Relaxed structures: amorphous Si75H20N5 at 2.348 g/cm³

A learned potential made each cell by melting and quenching, and DFT then relaxed it at 0 K.

A cell of the glass, at a fixed density (24 H, 6 N and 89 Si atoms), relaxed in r2SCAN+rVV10:
119
Lattice="12.2633 0 0 0 12.2633 0 0 0 12.2633" pbc="T T T"
H 2.674 8.862 0.069
Si 3.28 6.364 0.15
Si 3.501 10.045 0.302
Si 8.699 9.24 0.494
Si 0.678 3.834 0.74
Si 11.073 9.284 0.685
Si 11.846 7.109 0.771
Si 7.33 7.389 0.872
H 11.908 0.427 1.326
Si 10.745 3.493 1.439
Si 1.429 5.923 1.394
H 1.23 9.67 1.399
H 5.107 1.916 1.508
Si 5.067 7.224 1.501
H 6.237 11.419 1.452
Si 8.771 0.622 1.943
H 1.959 1.127 1.898
Si 5.972 3.016 2.014
Si 10.941 1.245 2.099
Si 1.941 2.594 2.138
H 3.308 3.157 2.051
N 3.626 10.275 2.106
H 8.269 4.783 2.226
H 2.819 7.911 2.235
H 3.919 11.242 2.323
Si 8.551 10.612 2.365
Si 8.359 6.237 2.591
Si 10.657 6.62 2.707
Si 1.855 10.137 2.667
H 1.558 11.586 2.657
Si 10.751 10.178 2.822
Si 4.884 9.118 2.853
H 4.993 0.118 3.075
Si 2.331 6.859 3.239
H 11.583 11.323 3.218
Si 7.432 1.853 3.372
Si 11.105 4.577 3.6
Si 4.615 6.252 3.699
H 3.12 1.454 3.81
Si 4.913 4 3.826
Si 6.819 10.125 3.779
Si 0.722 3.327 4.01
Si 6.084 0.056 4.11
Si 11.189 8.364 4.133
H 4.166 8.815 4.128
H 1.077 12.149 4.055
Si 11.658 1.437 4.284
Si 1.244 8.592 4.326
Si 6.955 6.453 4.378
H 3.035 11.085 4.494
N 7.918 2.923 4.672
N 0.439 0.174 4.789
Si 3.685 2.369 4.858
N 10.201 4.413 5.125
Si 6.794 4.216 5.162
Si 7.485 8.499 5.326
H 9.028 11.467 5.313
N 10.318 1.52 5.405
Si 9.388 2.957 5.566
Si 4.877 0.767 5.901
Si 3.78 6.478 5.942
Si 9.694 7.961 5.852
Si 3.204 11.483 5.932
Si 1.861 3.138 5.984
Si 9.69 0.127 6.299
Si 10.126 5.712 6.328
Si 2.429 8.34 6.287
Si 0.954 12.047 6.394
Si 1.969 5.277 6.571
H 9.035 3.035 7
Si 4.047 9.719 7.075
Si 6.118 8.639 7.153
Si 6.649 4.638 7.438
Si 12.188 5.955 7.377
Si 11.367 11.127 7.416
Si 0.913 1.802 7.566
Si 5.308 6.522 7.683
Si 10.732 8.906 7.681
Si 0.673 8.13 7.766
Si 5.784 0.836 7.958
Si 8.081 0.331 8.056
Si 8.774 5.214 8.191
Si 5.571 3.026 8.692
Si 2.41 5.269 8.846
Si 7.235 8.998 9.128
Si 11.723 2.764 9.169
Si 8.829 10.701 9.155
Si 3.54 10.053 9.278
Si 4.125 0.01 9.42
Si 2.326 1.466 9.382
Si 0.262 4.891 9.411
Si 9.596 3.538 9.643
Si 8.296 6.99 9.649
Si 3.517 3.474 9.653
Si 11.207 11.552 9.658
Si 1.512 8.959 9.78
Si 10.434 7.986 9.858
Si 8.46 1.613 9.969
Si 4.963 6.724 9.994
Si 2.658 7.033 10.295
Si 5.28 9.004 10.442
Si 0.301 1.058 10.498
Si 6.459 2.396 10.723
Si 11.795 9.673 10.805
Si 11.392 6.155 10.962
Si 4.478 4.773 11.323
Si 8.138 10.939 11.316
Si 4.902 0.829 11.434
H 0.939 3.738 11.537
Si 7.896 5.781 11.638
Si 9.863 4.578 11.741
H 10.631 0.354 11.908
Si 9.171 0.619 11.918
H 0.356 1.099 11.98
N 5.104 9.819 12.003
H 2.806 11.277 12.124
H 3.753 1.34 12.237
Si 6.063 11.282 12.24
Si 6.453 4.082 12.255

A cell of the glass, at a fixed density (24 H, 6 N and 90 Si atoms), relaxed in r2SCAN+rVV10:
120
Lattice="12.3072 0 0 0 12.3072 0 0 0 12.3072" pbc="T T T"
Si 0.629 1.218 0.368
Si 11.097 2.719 0.474
Si 3.61 8.009 0.463
N 6.257 10.311 0.518
Si 9.967 11.077 0.461
H 8.68 11.815 0.518
Si 2.94 0.579 0.619
Si 5.112 6.24 0.564
H 6.368 0.656 0.712
Si 3.827 4.313 0.74
H 9.284 5.98 0.711
Si 8.802 2.345 0.801
H 8.126 3.679 0.751
Si 4.473 10.167 0.772
H 11.341 4.046 1.125
Si 8.873 7.319 1.185
Si 3.986 2.25 1.747
Si 1.78 8.01 1.983
H 8.464 10.05 2.034
Si 0.944 10.168 2.01
Si 7.002 10.15 2.037
Si 6.725 0.744 2.137
Si 1.977 4.685 2.059
Si 0.104 6.323 2.059
Si 6.708 7.086 2.062
N 8.286 1.463 2.231
Si 3.006 11.279 2.309
Si 10.843 10.275 2.46
H 6.053 2.84 2.574
H 8.812 4.315 2.69
Si 10.527 7.978 2.676
N 6.37 8.698 2.668
Si 0.455 1.033 2.799
N 5.534 1.967 2.778
N 6.522 11.564 2.968
Si 2.118 2.594 3.093
Si 9.212 1.389 3.727
Si 11.86 4.769 3.814
Si 3.177 7.927 3.83
Si 11.276 2.503 3.879
Si 3.044 5.604 3.869
Si 6.537 5.839 4.021
Si 5.253 8.89 3.974
Si 8.413 4.582 4.103
Si 10.072 11.568 4.266
Si 5.556 11.14 4.393
Si 1.08 10.002 4.546
Si 3.296 11.727 4.631
Si 5.355 2.276 4.677
Si 0.055 12.05 4.713
Si 4.816 4.51 4.781
Si 2.959 1.679 5.034
Si 10.047 7.904 4.963
Si 7.755 2.593 5.116
Si 10.21 5.599 5.109
Si 1.237 5.417 5.288
Si 6.093 7.505 5.555
Si 11.835 1.547 6.028
Si 11.82 9.003 6.018
Si 2.861 8.326 6.11
Si 8.175 7.7 6.335
Si 8.933 11.301 6.341
Si 6.584 11.427 6.454
H 8.293 6.2 6.592
Si 0.91 7.302 6.665
Si 5.626 1.214 6.85
Si 3.234 10.523 6.755
Si 1.59 2.115 6.892
Si 4.292 4.802 7.023
H 9.146 9.953 6.952
Si 10.34 4.559 7.145
Si 4.504 7.069 7.129
H 11.359 3.464 7.184
Si 1.988 4.328 7.205
Si 7.365 2.632 7.41
H 9.042 3.901 7.441
Si 10.527 0.262 7.531
Si 11.735 10.553 7.786
Si 5.282 10.267 8.054
H 8.341 1.969 8.319
Si 6.132 4.374 8.388
Si 1.62 11.068 8.36
Si 0.92 5.916 8.524
N 10.273 7.634 8.563
Si 8.502 7.872 8.576
Si 4.284 1.362 8.716
Si 10.926 6.038 8.756
Si 2.008 0.998 8.851
Si 5.275 8.064 9.019
H 8.633 4.89 9.392
Si 7.534 5.917 9.437
Si 11.043 8.941 9.362
H 8.614 11.032 9.565
Si 5.409 11.941 9.701
Si 10.403 0.938 9.773
Si 4.966 3.187 9.979
Si 8.352 9.646 10.036
H 6.776 0.034 10.146
H 8.989 0.851 10.22
Si 2.332 10.057 10.313
Si 11.37 2.949 10.432
Si 1.983 6.109 10.543
Si 3.351 7.985 10.453
Si 1.301 2.364 10.639
H 5.228 9.634 10.712
Si 10.731 5.104 10.795
Si 2.993 4.027 10.885
H 7.327 6.038 10.898
H 5.789 2.713 11.142
Si 3.823 11.518 11.304
Si 11.817 8.352 11.422
Si 6.514 9.373 11.392
Si 11.602 12.026 11.443
H 9.434 5.036 11.489
H 5.549 6.13 11.457
H 6.605 7.932 11.722
H 8.253 1.613 11.943
Si 9.623 8.951 11.906
Si 0.689 10.241 11.906
Si 0.103 6.186 12.009

A cell of the glass, at a fixed density (24 H, 6 N and 90 Si atoms), relaxed in r2SCAN+rVV10:
120
Lattice="12.3072 0 0 0 12.3072 0 0 0 12.3072" pbc="T T T"
Si 0.146 0.698 0.007
Si 5.255 1.05 0.2
Si 7.471 8.011 0.256
Si 6.297 10.055 0.317
Si 5.542 3.272 0.781
Si 0.498 10.86 0.887
Si 0.811 7.353 1.02
Si 2.803 10.832 0.959
Si 1.169 5.071 1.065
Si 9.307 12.148 1.073
Si 6.957 12.16 1.136
Si 7.733 3.768 1.192
Si 10.901 1.612 1.451
Si 11.386 4.012 1.455
Si 4.37 7.331 1.529
Si 7.878 6.071 1.623
Si 11.009 8.158 1.58
Si 3.808 0.355 1.92
Si 2.534 2.237 2.159
Si 3.08 5.548 2.391
Si 3.567 9.281 2.451
Si 4.307 3.614 2.681
Si 12.013 9.851 2.842
Si 9.608 6.907 2.916
Si 6.32 7.17 2.883
Si 1.532 8.395 3.047
Si 8.87 10.937 3.053
Si 7.972 2.481 3.214
Si 7.214 0.262 3.35
Si 10.721 4.935 3.474
Si 8.125 8.679 3.562
Si 11.51 1.257 3.694
Si 4.975 0.197 3.919
Si 1.157 2.535 4.002
H 6.265 9.788 4.104
Si 2.044 6.457 4.219
Si 4.835 10.196 4.19
Si 10.847 11.34 4.211
Si 9.942 2.901 4.322
Si 0.47 4.793 4.474
Si 4.653 2.434 4.657
H 2.674 11.957 4.691
H 8.044 8.905 5.037
Si 5.915 6.561 5.102
Si 6.833 2.782 5.23
H 8.946 0.482 5.469
H 0.499 11.571 5.524
H 10.761 10.924 5.631
Si 2.675 2.604 5.783
Si 3.726 6.797 5.76
H 11.986 8.838 5.771
Si 1.92 11.33 5.8
H 9.437 7.299 5.894
H 6.469 7.68 5.944
N 2.205 9.625 5.885
Si 3.876 9.083 5.954
Si 6.969 4.83 6.172
Si 7.834 0.976 6.34
H 8.372 5.237 6.455
H 6.872 12.15 6.476
Si 10.53 2.995 6.557
Si 12.212 4.521 6.671
Si 0.859 8.896 6.666
H 11.624 12.253 7.022
N 1.13 7.317 7.243
H 4.803 0.899 7.258
Si 9.892 7.505 7.292
N 2.414 11.92 7.337
Si 3.329 1.063 7.387
Si 2.032 4.134 7.444
H 9.35 10.676 7.473
H 5.359 11.275 7.514
Si 2.57 6.425 7.734
Si 11.946 6.547 7.739
Si 11.175 1.15 7.753
Si 5.1 9.844 7.823
N 0.548 10.015 7.931
Si 5.625 5.146 8.023
H 5.151 6.56 8.036
Si 9.189 9.447 8.312
H 11.927 10.034 8.342
Si 8.906 1.173 8.405
Si 9.8 3.861 8.552
Si 1.794 10.992 8.673
Si 9.027 6.003 8.832
Si 2.652 2.499 9.006
H 8.207 0.042 9.08
Si 6.977 9.267 9.079
H 5.638 2.531 9.215
N 8.666 2.688 9.23
Si 0.431 2.022 9.336
H 11.316 11.861 9.342
Si 4.63 3.618 9.408
Si 3.547 9.688 9.537
Si 7.086 5.312 9.774
Si 3.042 7.459 9.848
Si 12.021 6.183 10.03
Si 11.572 3.864 10.104
Si 0.271 12.049 10.124
H 1.869 4.688 10.17
Si 4.983 0.196 10.339
Si 10.202 9.885 10.399
Si 6.629 7.427 10.536
Si 7.776 3.184 10.611
Si 6.926 11.105 10.592
H 9.678 0.77 10.669
H 6.768 2.157 10.914
Si 9.935 6.437 10.933
Si 1.103 7.738 11.048
Si 0.095 9.837 11.134
Si 9.133 11.761 11.133
H 3.006 1.166 11.516
Si 2.246 4.234 11.539
Si 4.53 4.594 11.513
Si 4.597 6.916 11.487
Si 4.278 10.588 11.524
Si 10.152 4.331 11.884
N 8.699 3.375 12.077
Si 9.632 8.416 12.053
Si 2.011 2.053 12.206

A cell of the glass, at a fixed density (24 H, 6 N and 90 Si atoms), relaxed in r2SCAN+rVV10:
120
Lattice="12.3072 0 0 0 12.3072 0 0 0 12.3072" pbc="T T T"
H 6.106 3.802 0.033
Si 8.535 10.233 0.041
Si 0.979 2.738 0.23
Si 11.317 4.943 0.194
H 1.942 8.608 0.436
N 11.727 10.017 0.418
Si 8.559 1.692 0.69
Si 8.283 6.397 0.853
H 1.127 7.022 0.881
Si 10.54 6.992 0.919
Si 5.041 9.257 1.028
Si 0.117 0.936 1.333
Si 2.038 11.923 1.322
Si 10.095 3.345 1.385
Si 6.262 3.464 1.477
Si 6.006 1.215 1.733
Si 4.335 6.588 1.709
Si 2.025 6.265 1.792
Si 6.942 7.967 1.888
Si 3.637 1.264 1.972
Si 1.055 4.178 2.043
Si 8.213 4.462 2.126
Si 12.231 9.923 2.083
Si 7.989 10.017 2.306
N 1.531 10.542 2.306
Si 4.741 4.541 2.83
Si 11.666 7.724 2.837
N 11.181 10.954 3.002
Si 4.571 10.103 3.149
Si 2.901 3.144 3.216
Si 11.247 0.384 3.273
Si 11.374 3.946 3.296
Si 9.795 10.195 3.682
Si 6.85 0.882 3.844
Si 2.414 10.492 3.802
Si 1.301 6.85 3.921
Si 6.545 10.932 3.94
Si 4.528 7.944 4.033
Si 6.698 7.283 4.07
Si 9.154 1.106 4.239
Si 8.305 4.621 4.452
Si 6.083 5.125 4.635
Si 10.336 5.762 4.642
Si 10.292 8.194 4.749
Si 2.269 0.057 5.154
Si 0.114 0.725 5.246
Si 3.372 2.106 5.221
Si 1.73 8.77 5.245
Si 12.272 3.054 5.283
Si 1.08 5.138 5.562
Si 9.331 11.495 5.551
Si 8.117 8.158 5.67
Si 5.584 1.569 5.751
Si 8.964 2.841 5.782
H 4.616 10.856 5.859
Si 11.913 9.175 6.101
Si 7.449 10.344 6.051
N 5.368 5.062 6.207
H 4.371 4.876 6.26
H 2.348 4.985 6.313
Si 3.67 7.982 6.301
H 2.8 2.7 6.47
Si 11.371 11.391 6.595
H 3.184 6.634 6.696
Si 11.448 5.728 6.774
Si 4.82 11.95 6.882
Si 10.81 3.472 7.015
Si 7.165 2.513 7.255
Si 2.579 11.984 7.423
Si 7.991 6.809 7.534
H 9.137 5.855 7.598
Si 6.198 5.362 7.675
Si 11.38 7.85 7.909
H 3.385 4.732 8.029
H 2.042 0.883 8.097
Si 6.631 11.223 8.068
N 6.926 3.915 8.299
H 4.444 2.652 8.503
Si 4.259 8.708 8.533
H 5.233 5.884 8.674
Si 7.637 0.848 8.809
Si 2.462 10.133 8.805
H 2.069 2.928 8.914
Si 11.102 11.052 8.862
Si 3.4 3.594 8.97
H 1.507 5.44 8.975
Si 10.547 2.608 9.157
Si 0.837 8.541 9.24
H 4.168 0.777 9.384
H 11.647 5.215 9.368
Si 9.745 0.46 9.541
Si 6.215 9.492 9.484
Si 7.933 7.942 9.563
Si 10.142 8.922 9.6
N 9.463 3.87 9.751
H 0.74 0.96 9.922
H 11.833 2.858 9.855
Si 7.719 3.992 9.87
Si 1.644 6.521 9.979
H 9.816 6.43 10.212
Si 10.525 5.122 10.338
Si 0.486 11.841 10.271
Si 3.722 7.383 10.386
H 0.359 8.998 10.585
Si 3.911 0.544 10.823
Si 7.338 1.948 10.944
Si 7.331 6.094 11.021
Si 3.719 4.253 11.195
H 0.769 6.241 11.154
H 0.29 3.089 11.271
Si 2.502 11.124 11.277
H 2.391 4.889 11.491
Si 5.074 6.062 11.732
Si 6.334 10.34 11.666
Si 9.43 12.268 11.783
Si 5.936 0.322 11.876
Si 3.14 8.995 11.976
Si 10.523 8.964 11.98
Si 3.213 2.237 12.197
Si 11.576 11.703 12.202

A cell of the glass, at a fixed density (24 H, 6 N and 90 Si atoms), relaxed in r2SCAN+rVV10:
120
Lattice="12.3072 0 0 0 12.3072 0 0 0 12.3072" pbc="T T T"
Si 4.882 11.847 0.114
Si 4.222 8.058 0.408
Si 11.373 0.505 0.485
Si 5.326 5.954 0.504
Si 3.683 4.32 0.65
Si 12.28 8.725 0.57
Si 5.822 9.783 0.593
Si 9.493 5.087 0.819
Si 8.745 7.246 0.893
H 8.133 4.484 1.01
Si 1.479 10.385 1.111
Si 1.63 1.67 1.245
Si 0.479 3.696 1.191
Si 1.894 5.462 1.625
Si 9.904 1.769 1.834
Si 7.514 2.323 1.802
Si 9.44 10.689 1.826
Si 10.363 8.566 1.951
Si 4.551 0.598 2.113
Si 6.896 6.299 2.18
Si 2.891 8.913 2.198
Si 0.499 12.189 2.203
Si 10.796 3.843 2.312
Si 7.217 10.48 2.291
Si 3.528 2.632 2.412
Si 6.701 0.4 2.804
H 4.06 9.876 2.839
Si 7.171 4.162 3.264
Si 3.569 11.329 3.423
Si 9.76 0.174 3.618
H 2.093 11.298 3.611
H 11.604 6.37 3.735
H 11.964 10.095 3.761
H 5.175 8.535 3.948
Si 5.032 3.587 3.978
Si 2.075 5.905 3.953
Si 5.746 7.159 4.032
Si 10.533 7.381 3.967
H 0.547 8.612 4.009
Si 1.963 8.219 4.219
Si 7.772 9.708 4.41
Si 11.668 11.386 4.445
Si 2.255 2.283 4.477
N 9.109 6.511 4.494
Si 11.116 3.892 4.613
H 9.172 10.187 4.647
Si 7.769 0.574 4.841
Si 4.21 5.597 4.755
N 7.816 4.04 4.94
Si 7.774 7.513 5.008
H 10.917 8.318 5.053
Si 0.691 0.775 5.301
Si 1.052 4.195 5.256
Si 10.854 1.737 5.401
N 5.414 2.534 5.354
Si 9.225 5.008 5.405
H 12.303 6.499 5.642
Si 4.224 11.351 5.573
Si 4.071 1.531 5.844
Si 7.128 2.628 5.775
Si 6.541 11.11 5.792
Si 2.714 9.508 6.111
H 4.101 5.61 6.244
H 7.886 7.596 6.481
H 5.623 7.528 6.735
Si 11.031 10.559 6.663
Si 0.533 6.945 6.945
H 3.549 8.536 6.877
H 1.908 6.382 7.08
Si 0.591 9.224 7.162
Si 1.298 1.185 7.504
Si 10.127 2.297 7.525
Si 1.406 3.62 7.616
H 2.909 3.739 7.551
Si 9.367 5.544 7.728
Si 3.541 0.99 8.029
Si 7.846 2.372 8.004
Si 9.136 9.755 8.043
Si 6.981 10.817 8.01
H 5.364 4.35 8.183
Si 6.004 7.486 8.18
Si 12.211 11.8 8.307
H 4.043 11.914 8.318
Si 11.45 6.112 8.566
Si 8.387 7.529 8.567
H 2.705 7.677 8.81
Si 5.368 9.502 9.139
Si 7.126 0.487 9.206
Si 5.295 5.488 9.151
Si 10.727 0.917 9.252
H 9.667 10.266 9.339
Si 8.363 4.22 9.358
H 11.074 7.246 9.443
Si 0.894 9.931 9.352
Si 0.773 4.867 9.712
N 3.723 5.569 9.849
Si 3.789 2.108 10.021
Si 2.8 6.977 10.116
Si 3.171 9.695 10.17
H 10.418 8.481 10.481
Si 8.964 0.27 10.574
Si 3.005 4.164 10.614
N 1.294 6.382 10.654
H 7.964 10.184 10.747
Si 5.679 1.136 10.916
Si 12.24 1.464 10.858
Si 6.709 5.209 10.949
Si 7.986 7.225 10.943
Si 6.832 9.23 10.946
Si 11.412 9.498 10.909
Si 9.841 3.968 11.147
N 3.388 8.218 11.166
Si 2.121 1.094 11.272
Si 12.073 3.642 11.294
Si 2.787 11.293 11.718
Si 8.742 2.121 11.923
Si 10.059 11.107 11.931
Si 6.548 2.957 12.061
H 11.605 6.049 12.266
Si 0.681 6.632 12.264

A cell of the glass, at a fixed density (24 H, 6 N and 90 Si atoms), relaxed in r2SCAN+rVV10:
120
Lattice="12.3072 0 0 0 12.3072 0 0 0 12.3072" pbc="T T T"
Si 3.385 2.403 0.015
N 3.208 4.149 0.228
Si 0.465 6.285 0.25
Si 2.192 7.874 0.165
H 11.089 4.579 0.311
Si 9.381 9.641 0.265
Si 5.453 1.46 0.647
Si 4.817 10.445 0.79
Si 2.596 11.122 0.753
Si 8.424 5.946 1.006
Si 0.889 9.589 1.024
H 8.275 0.548 1.105
N 0.273 1.056 1.142
Si 6.308 4.982 1.147
Si 5.544 8.271 1.114
Si 2.009 1 1.274
H 10.523 2.49 1.317
H 0.368 3.634 1.312
H 8.483 2.744 1.374
Si 4.012 5.011 1.5
Si 7.036 2.892 1.6
Si 3.644 7.245 1.813
Si 11.898 2.485 1.872
H 10.26 11.855 1.967
H 6.69 8.319 2.072
Si 8.923 0.078 2.352
Si 11.801 6.373 2.482
Si 9.422 9.199 2.638
Si 4.884 0.9 2.911
Si 9.478 6.78 2.884
Si 0.419 8.437 2.952
Si 5.28 10.946 2.985
H 9.19 1.244 3.236
Si 7.642 10.63 3.244
Si 2.783 1.807 3.257
H 10.01 3.989 3.33
Si 3.296 4.078 3.423
N 12.28 5.126 3.627
H 5.777 7.014 3.676
Si 2.573 8.12 3.659
Si 6.358 2.45 3.769
Si 11.374 3.616 3.857
Si 11.406 9.926 4.069
Si 3.436 10.154 4.321
Si 1.482 5.028 4.49
Si 5.139 4.177 4.801
Si 1.238 11.013 4.783
Si 1.517 0.95 4.939
Si 5.842 6.426 5.044
H 0.196 1.606 5.094
Si 8.822 5.951 5.065
H 1.22 3.809 5.317
H 5.886 9.404 5.31
H 10.647 0.198 5.476
Si 7.635 1.743 5.49
Si 7.937 10.716 5.477
Si 2.1 6.98 5.612
N 7.418 6.795 5.717
Si 8.778 3.746 5.945
Si 9.256 0.171 6.003
Si 11.02 3.082 6.137
Si 11.115 8.864 6.126
H 8.172 9.376 6.071
H 6.69 11.316 6.051
Si 10.715 6.583 6.283
Si 4.755 9.655 6.289
Si 4.203 7.301 6.458
Si 3.877 3.428 6.606
Si 2.844 1.324 6.756
Si 0.922 8.434 7.06
Si 1.576 10.693 7.104
Si 6.167 0.887 7.196
Si 11.924 4.868 7.309
Si 7.491 7.461 7.362
Si 4.129 11.777 7.389
Si 1.894 4.284 7.689
Si 11.518 1.569 8.003
Si 7.729 3.903 7.979
Si 8.248 0.354 8.115
Si 5.615 2.973 8.08
Si 9.668 7.537 8.095
Si 6.341 9.35 8.144
Si 10.247 9.808 8.122
Si 11.904 11.513 8.242
Si 1.49 2.11 8.485
Si 4.528 6.419 8.568
Si 6.729 5.781 8.774
Si 8.191 10.543 9.001
Si 8.799 2.26 9.243
N 10.531 2.46 9.162
Si 1.296 7.579 9.214
Si 11.105 4.1 9.405
Si 2.526 5.524 9.511
Si 4.988 8.369 9.749
Si 4.232 12.188 9.757
Si 4.576 3.876 9.893
Si 3.191 1.937 10.089
H 0.02 4.042 10.226
Si 9.855 6.67 10.162
N 9.898 4.937 10.338
Si 2.818 8.839 10.419
Si 0.153 11.505 10.494
H 8.227 2.213 10.611
Si 2.416 11.092 10.742
Si 11.879 7.54 10.795
H 7.505 4.191 10.977
Si 6.246 4.984 11.112
H 8.864 0.152 11.224
H 12.008 2.256 11.219
Si 8.106 11.187 11.261
H 1.227 3.339 11.36
Si 6.237 7.409 11.392
Si 1.821 4.67 11.619
Si 5.835 11.874 11.56
Si 8.49 7.666 11.727
Si 11.566 9.695 11.67
Si 11.8 0.949 11.873
H 9.405 3.015 11.967
Si 9.734 4.443 12.021
H 10.352 0.794 12.096
